Relaxed structures: Fm-3m NaI(100) on P42/m PdS(001)

4 cells of NaI(100) on 2 of PdS(001), with [01-1] along [110]; the film is strained by +1.1% and +1.1% in the plane and −0.2% along its normal. The learned potential PET-MAD placed the film on the substrate, for up to three pairs of terminations. DFT then relaxed up to 6 Å on each side of the interface, with the rest of the substrate held and the rest of the film rigid, and the same atoms of each slab alone.

The interface (24 I, 24 Na, 56 Pd and 56 S atoms), relaxed in r2SCAN+rVV10:
160
Lattice="6.4478 6.4478 0 -6.4478 6.4478 0 0 0 53.76" pbc="T T F"
Pd -2.421 5.807 6.797
Pd -3.042 3.174 7.212
Pd 3.247 3.256 7.157
S -0.838 4.191 7.219
S 2.305 5.372 7.386
S -4.455 5.189 7.514
Pd 0.211 6.353 7.548
S 4.331 7.507 7.486
Pd -0.005 0.051 7.615
S -1.878 7.766 7.667
S 1.319 1.99 7.774
S 1.331 8.425 7.779
S -1.2 10.928 7.772
Pd 0.001 3.245 9.212
Pd 0.03 9.654 9.295
Pd -3.1 4.891 9.392
Pd 3.51 4.945 9.356
Pd 3.013 7.947 9.388
Pd -3.446 8.016 9.412
S 1.186 2.03 10.837
S -1.254 4.435 10.785
S 1.229 8.422 10.863
S -1.199 10.885 10.856
Pd -0.014 6.425 10.995
Pd -6.44 6.451 11.02
S 1.987 5.209 11.134
S -4.461 5.212 11.18
S -1.981 7.683 11.172
S 4.48 7.674 11.169
Pd -1.661 3.022 12.659
Pd 1.661 3.426 12.659
Pd -3.224 6.448 12.659
Pd 3.224 6.448 12.659
Pd -1.661 9.47 12.659
Pd 1.661 9.874 12.659
S -4.464 5.201 14.174
S 1.984 5.201 14.174
S -1.984 7.695 14.174
S 4.464 7.695 14.174
Pd 0 0 14.313
Pd 0 6.448 14.313
S 1.247 1.984 14.452
S -1.247 4.464 14.452
S 1.247 8.431 14.452
S -1.247 10.912 14.452
Pd 0 3.224 15.967
Pd -3.022 4.787 15.967
Pd 3.426 4.787 15.967
Pd -3.426 8.108 15.967
Pd 3.022 8.108 15.967
Pd 0 9.672 15.967
S 1.247 1.984 17.482
S -1.247 4.464 17.482
S 1.247 8.431 17.482
S -1.247 10.912 17.482
Pd 0 0 17.621
Pd 0 6.448 17.621
S -4.464 5.201 17.76
S 1.984 5.201 17.76
S -1.984 7.695 17.76
S 4.464 7.695 17.76
Pd -1.661 3.022 19.275
Pd 1.661 3.426 19.275
Pd -3.224 6.448 19.275
Pd 3.224 6.448 19.275
Pd -1.661 9.47 19.275
Pd 1.661 9.874 19.275
S -4.464 5.201 20.79
S 1.984 5.201 20.79
S -1.984 7.695 20.79
S 4.464 7.695 20.79
Pd 0 0 20.929
Pd 0 6.448 20.929
S 1.247 1.984 21.067
S -1.247 4.464 21.067
S 1.247 8.431 21.067
S -1.247 10.912 21.067
Pd 0 3.224 22.582
Pd -3.022 4.787 22.582
Pd 3.426 4.787 22.582
Pd -3.426 8.108 22.582
Pd 3.022 8.108 22.582
Pd 0 9.672 22.582
S 1.244 1.984 24.089
S -1.242 4.474 24.089
S 1.238 8.438 24.104
S -1.234 10.918 24.093
Pd -6.434 6.449 24.212
Pd -0.008 6.453 24.22
S 4.48 7.693 24.348
S -4.451 5.213 24.407
S 1.991 5.227 24.358
S -2.001 7.673 24.399
Pd 1.5 3.486 25.839
Pd -1.516 2.982 25.852
Pd 3.242 6.469 25.87
Pd -1.508 9.44 25.867
Pd 1.503 9.911 25.896
Pd -3.236 6.449 25.955
S 2.007 5.241 27.394
S 4.448 7.722 27.406
S -4.494 5.199 27.505
S -1.983 7.733 27.468
Pd 0.017 6.473 27.614
S 1.151 2.1 27.73
S -1.225 4.369 27.739
Pd 6.388 6.471 27.703
S 1.144 8.533 27.749
S -1.182 10.814 27.733
Pd 3.222 3.279 28.099
Pd 3.2 9.621 28.174
Pd 0.319 3.612 29.255
Na -0.519 9.181 30.032
Na 2.663 5.967 30.403
Na -3.978 5.807 30.654
I -0.604 5.574 30.992
I 2.239 2.697 31.075
I 5.74 5.742 31.115
I 2.455 9.064 31.169
Na -1.004 2.277 31.424
I -3.908 5.857 34.112
I -0.765 8.986 34.149
I 2.518 5.839 34.205
Na 2.513 2.647 34.31
Na -0.673 5.816 34.272
Na 2.428 9.059 34.312
Na -0.711 12.179 34.265
I -0.73 2.584 34.377
Na -0.724 2.589 37.442
I 2.5 2.589 37.442
Na -3.948 5.813 37.442
I -0.724 5.813 37.442
Na 2.5 5.813 37.442
I 5.724 5.813 37.442
Na -0.724 9.037 37.442
I 2.5 9.037 37.442
I -0.724 2.589 40.626
Na 2.5 2.589 40.626
I -3.948 5.813 40.626
Na -0.724 5.813 40.626
I 2.5 5.813 40.626
Na 5.724 5.813 40.626
I -0.724 9.037 40.626
Na 2.5 9.037 40.626
Na -0.709 2.597 43.835
I 2.504 2.592 43.773
Na -3.933 5.821 43.835
I -0.72 5.815 43.773
Na 2.515 5.821 43.835
I 5.728 5.815 43.773
Na -0.709 9.045 43.835
I 2.504 9.039 43.773
Na 2.509 2.594 46.865
Na -0.715 5.818 46.865
Na 5.733 5.818 46.865
Na 2.509 9.041 46.865
I -0.715 2.591 47.032
I -3.939 5.815 47.032
I 2.509 5.815 47.032
I -0.715 9.039 47.032

The strained slab of Fm-3m NaI(100) alone (24 I and 24 Na atoms), relaxed in r2SCAN+rVV10:
48
Lattice="6.4478 6.4478 0 -6.4478 6.4478 0 0 0 30.24" pbc="T T F"
I 2.513 2.615 7.121
I -0.711 5.839 7.121
I 5.737 5.839 7.121
I 2.513 9.063 7.121
Na -0.711 2.615 7.288
Na -3.935 5.839 7.288
Na 2.513 5.839 7.288
Na -0.711 9.063 7.288
Na 2.51 2.615 10.32
Na -0.714 5.839 10.32
Na 5.734 5.839 10.32
Na 2.51 9.063 10.32
I -0.714 2.616 10.382
I -3.938 5.84 10.382
I 2.51 5.84 10.382
I -0.714 9.064 10.382
Na -0.718 2.614 13.528
I 2.506 2.614 13.528
Na -3.942 5.838 13.528
I -0.718 5.838 13.528
Na 2.506 5.838 13.528
I 5.73 5.838 13.528
Na -0.718 9.062 13.528
I 2.506 9.062 13.528
I -0.718 2.614 16.712
Na 2.506 2.614 16.712
I -3.942 5.838 16.712
Na -0.718 5.838 16.712
I 2.506 5.838 16.712
Na 5.73 5.838 16.712
I -0.718 9.062 16.712
Na 2.506 9.062 16.712
Na -0.703 2.622 19.921
I 2.51 2.616 19.859
Na -3.927 5.846 19.921
I -0.714 5.84 19.859
Na 2.521 5.846 19.921
I 5.734 5.84 19.859
Na -0.703 9.07 19.921
I 2.51 9.064 19.859
Na 2.515 2.618 22.952
Na -0.709 5.842 22.952
Na 5.739 5.842 22.952
Na 2.515 9.066 22.952
I -0.709 2.616 23.119
I -3.933 5.84 23.119
I 2.515 5.84 23.119
I -0.709 9.064 23.119
